Relaxed structures: amorphous SiO2/HfO2 with an oxide layer of 50% Ac and 50% Be

Each slab has the added oxide between SiO2 below and HfO2 above. Learned potentials melted, quenched and relaxed it. DFT then relaxed only its middle, for up to 12 steps.

A slab (Ac4Be4Hf24O106Si24), relaxed in r2SCAN:
162
Lattice="10.5 0 0 0 10.5 0 0 0 29" pbc="T T F"
O 7.371 4.934 5.441
O 4.651 5.591 5.413
O 2.756 3.813 5.649
O 6.246 7.569 5.628
O 1.428 1.684 5.688
O 9.384 2.866 5.683
Si 6.162 5.963 5.93
O 9.777 0.232 5.952
O 4.251 1.66 6.115
Si 3.29 5.213 6.232
O 2.093 6.323 6.244
Si 10.389 1.69 6.256
Si 2.782 2.344 6.337
O 6.855 2.518 6.293
Si 8.045 3.649 6.269
O 6.211 10.37 6.254
O 8.3 8.687 6.401
O 0.492 8.458 6.591
Si 6.706 8.83 6.574
Si 5.757 1.38 6.728
Si 9.676 9.382 6.836
Si 1.117 7.121 7.282
O 6.214 5.723 7.535
O 8.59 4.231 7.709
O 3.717 4.89 7.762
O 10.267 6.33 7.768
O 10.495 1.789 7.888
O 2.528 2.356 7.956
O 6.161 8.542 8.07
O 5.701 1.542 8.341
O 9.468 9.701 8.407
Si 9.78 4.975 8.535
O 0.676 4.146 8.573
Si 5.046 5.304 8.567
O 2.06 7.514 8.554
Si 1.121 2.605 8.73
O 5.606 4.019 9.407
Si 5.256 8.261 9.406
O 3.837 9.068 9.445
O 4.936 6.65 9.517
Si 5.847 2.435 9.743
Si 2.319 8.55 9.739
O 1.25 9.753 9.775
Si 10.097 9.642 9.879
O 9.204 5.181 9.991
O 1.235 2.197 10.231
O 9.497 0.515 10.468
O 7.33 2.171 10.501
O 9.71 8.345 10.688
O 4.639 2.114 10.816
O 5.912 8.806 10.849
O 2.239 7.697 11.136
Si 8.62 1.513 11.327
Si 0.949 2.661 11.721
Ac 9.091 6.437 11.842
O 9.825 2.475 11.987
O 1.199 4.256 12.029
O 4.16 0.036 12.187
Si 3.866 1.647 12.181
Si 5.164 9.273 12.246
O 2.238 1.865 12.382
O 7.992 0.661 12.555
Si 2.675 7.752 12.677
O 4.283 8.006 12.767
O 2.685 6.173 13.311
O 8.584 8.503 13.42
O 4.463 2.399 13.502
Si 1.488 4.965 13.474
O 6.2 9.623 13.456
O 7.552 5.395 13.566
O 1.824 8.707 13.582
Si 7.834 9.9 13.565
O 0.174 5.739 13.928
O 4.87 4.934 14.225
O 2.203 3.851 14.412
Be 3.948 6.185 14.392
Be 0.914 9.585 14.388
Be 3.879 3.615 14.468
O 0.765 0.637 14.556
Si 6.479 5.013 14.673
O 8.073 0.045 15.052
Ac 9.095 6.988 15.425
Ac 5.696 1.382 15.491
O 3.405 0.514 15.589
O 6.793 3.67 15.591
O 3.995 7.037 15.608
O 0.08 8.97 15.573
Hf 1.981 1.881 15.69
O 6.623 6.185 15.822
O 3.856 3.104 16.005
Hf 9.892 0.301 16.128
O 10.279 2.362 16.303
Be 5.251 6.659 16.49
Ac 3.198 9.003 16.937
O 1.268 0.299 17.288
O 8.941 5.251 17.452
O 8.344 7.845 17.541
O 1.861 2.689 17.594
Hf 7.004 4.229 17.648
O 5.035 5.354 17.585
O 5.486 7.861 17.551
O 5.412 10.479 17.562
O 8.565 0.047 17.681
O 1.666 5.111 17.689
Hf 10.437 3.744 17.875
Hf 3.541 3.854 17.976
O 5.595 2.77 18.098
Hf 6.982 9.133 18.182
O 8.344 2.879 18.284
O 0.092 7.547 18.964
O 3.263 7.537 18.96
Hf 1.675 1.145 19.138
Hf 8.818 6.619 19.137
Hf 5.032 1.127 19.222
Hf 5.121 6.633 19.23
Hf 8.898 1.187 19.294
Hf 1.628 6.382 19.251
O 0.074 2.433 19.369
O 3.434 2.392 19.387
O 6.945 5.243 19.463
O 3.394 10.393 19.543
O 6.948 0.185 19.695
O 3.534 5.108 19.699
O 10.36 5.09 19.682
O 6.929 7.838 19.688
O 10.486 10.478 19.738
O 1.695 1.077 21.335
O 5.189 1.076 21.329
O 8.698 1.079 21.328
O 1.695 6.326 21.332
O 5.192 6.327 21.332
O 8.696 6.33 21.329
O 1.693 3.804 21.525
O 5.19 3.805 21.521
O 8.692 3.807 21.522
O 1.695 9.053 21.523
O 5.191 9.055 21.527
O 8.695 9.059 21.523
Hf 3.442 4.925 21.817
Hf 6.942 4.924 21.815
Hf 10.442 4.924 21.815
Hf 3.443 10.173 21.821
Hf 6.943 10.172 21.814
Hf 10.446 10.175 21.816
Hf 1.692 2.34 22.917
Hf 5.191 2.338 22.91
Hf 8.692 2.337 22.91
Hf 1.693 7.588 22.915
Hf 5.193 7.588 22.916
Hf 8.694 7.591 22.912
O 6.944 1.049 23.28
O 10.443 1.049 23.287
O 3.444 1.05 23.29
O 3.443 3.491 23.343
O 6.94 3.488 23.337
O 10.44 3.49 23.341
O 3.442 6.299 23.287
O 6.944 6.299 23.284
O 10.443 6.301 23.283
O 3.441 8.74 23.347
O 6.943 8.74 23.34
O 10.443 8.742 23.341

A slab (Ac4Be4Hf24O106Si24), relaxed in r2SCAN:
162
Lattice="10.5 0 0 0 10.5 0 0 0 29" pbc="T T F"
O 0.847 8.879 5.382
O 0.932 1.259 5.598
O 0.265 6.257 5.709
O 2.784 7.264 5.724
Si 1.23 7.497 6.152
Si 0.783 10.255 6.233
O 1.045 3.868 6.303
O 5.348 8.243 6.335
O 8.918 4.305 6.371
O 4.71 5.647 6.462
Si 10.377 4.962 6.616
Si 4.135 7.156 6.581
Si 1.398 2.364 6.727
O 9.794 10.191 6.83
O 8.168 1.87 6.953
O 2.973 2.084 7.028
O 4.761 0.127 7.119
O 6.418 3.913 7.149
Si 7.937 3.423 7.326
O 7.31 9.97 7.334
O 2.071 10.156 7.252
Si 5.804 9.42 7.403
Si 8.584 0.428 7.577
Si 3.33 0.616 7.658
Si 5.347 4.935 7.778
O 1.03 7.616 7.782
O 0.608 2.029 8.108
O 3.703 7.353 8.14
O 10.328 5.417 8.178
O 4.253 4.157 8.687
O 5.888 6.121 8.8
O 8.192 3.64 8.9
Si 0.256 6.779 8.947
O 5.713 8.797 8.906
O 9.165 0.664 9.098
Si 4.938 7.411 9.197
O 3.46 0.611 9.265
Si 0.764 2.133 9.702
O 2.08 3.085 9.866
O 9.871 7.82 9.884
Si 3.579 3.586 10.024
O 1.27 6.447 10.204
O 0.945 0.684 10.372
O 10.105 2.877 10.492
Si 8.611 3.464 10.503
O 4.287 7.379 10.669
Si 4.005 0.832 10.787
O 4.41 2.42 10.802
O 3.659 4.802 11.057
Si 0.494 7.567 11.125
Ac 8.25 10.281 11.058
O 5.346 0.101 11.306
O 7.264 8.077 11.298
O 7.584 2.565 11.359
O 1.408 8.827 11.45
O 8.878 4.813 11.513
Si 4.244 6.142 11.683
Si 1.294 10.436 11.765
O 2.887 0.409 11.944
O 5.783 5.848 12.163
O 0.951 4.655 12.382
O 10.264 6.949 12.408
Si 6.655 7.302 12.525
Si 9.974 5.347 12.615
O 0.073 0.098 12.79
O 3.192 6.223 12.929
O 5.401 8.103 13.209
Si 2.291 4.836 13.269
Hf 5.466 10.173 13.313
Ac 6.24 3.492 13.371
O 7.394 10.29 13.407
O 3.09 3.468 13.538
O 7.712 6.813 13.62
O 9.678 5.078 14.205
O 5.339 1.49 14.301
O 1.841 5.248 14.796
O 4.454 9.734 15
Be 0.398 4.719 15.089
Ac 9.239 10.178 15.105
Ac 3.921 7.308 15.302
O 4.625 4.415 15.44
O 7.13 4.695 15.442
Hf 8.142 6.448 15.507
Hf 2.981 3.378 15.701
O 9.583 7.837 15.697
O 1.79 7.984 15.882
O 8.771 2.216 16.037
O 0.673 3.615 16.115
O 0.538 0.947 16.235
Be 5.938 4.122 16.202
O 6.66 7.605 16.189
Hf 5.097 0.633 16.277
Be 10.269 2.337 16.515
O 7.089 0.424 16.685
O 6.096 2.684 16.745
O 3.541 1.799 16.845
Si 7.543 1.976 17.087
Hf 0.538 7.782 17.261
O 9.725 5.881 17.409
O 2.85 4.186 17.529
O 4.441 6.525 17.524
O 4.727 9.527 17.604
O 9.706 9.461 17.746
Hf 5.994 7.851 18.075
Hf 0.646 0.464 18.156
O 10.443 2.469 18.229
Hf 0.798 4.411 18.157
O 1.768 9.203 18.319
O 1.564 6.354 18.413
O 7.884 2.344 18.588
O 6.981 6.15 18.602
O 7.455 8.935 18.992
Hf 3.443 5.835 19.108
Hf 3.47 2.648 19.154
Hf 8.745 6.099 19.216
Hf 3.501 9.779 19.209
O 2.204 1.018 19.264
Be 9.136 2.763 19.297
Si 8.96 9.381 19.361
O 4.661 0.924 19.618
O 4.655 4.259 19.622
O 9.669 4.327 19.614
O 9.763 7.88 19.638
O 9.733 0.349 19.673
O 1.998 4.069 19.712
O 4.468 7.826 19.657
O 3.475 2.533 21.294
O 8.722 2.531 21.29
O 3.47 6.024 21.296
O 8.719 6.024 21.297
O 3.473 9.523 21.297
O 8.722 9.521 21.296
O 0.748 2.527 21.491
O 5.999 2.526 21.486
O 0.745 6.026 21.499
O 5.996 6.025 21.493
O 0.747 9.524 21.494
O 5.997 9.524 21.491
Hf 4.885 0.776 21.779
Hf 10.136 0.776 21.777
Hf 4.882 4.275 21.779
Hf 10.132 4.275 21.783
Hf 4.882 7.773 21.78
Hf 10.133 7.775 21.786
Hf 2.22 2.526 22.878
Hf 7.469 2.526 22.874
Hf 2.219 6.024 22.883
Hf 7.467 6.024 22.881
Hf 2.218 9.524 22.881
Hf 7.468 9.524 22.878
O 3.513 0.777 23.249
O 8.761 0.778 23.244
O 1.072 0.776 23.304
O 6.322 0.777 23.304
O 1.07 4.274 23.31
O 3.511 4.275 23.252
O 6.32 4.274 23.304
O 8.761 4.274 23.254
O 1.07 7.777 23.314
O 3.51 7.774 23.251
O 6.319 7.776 23.306
O 8.76 7.775 23.256
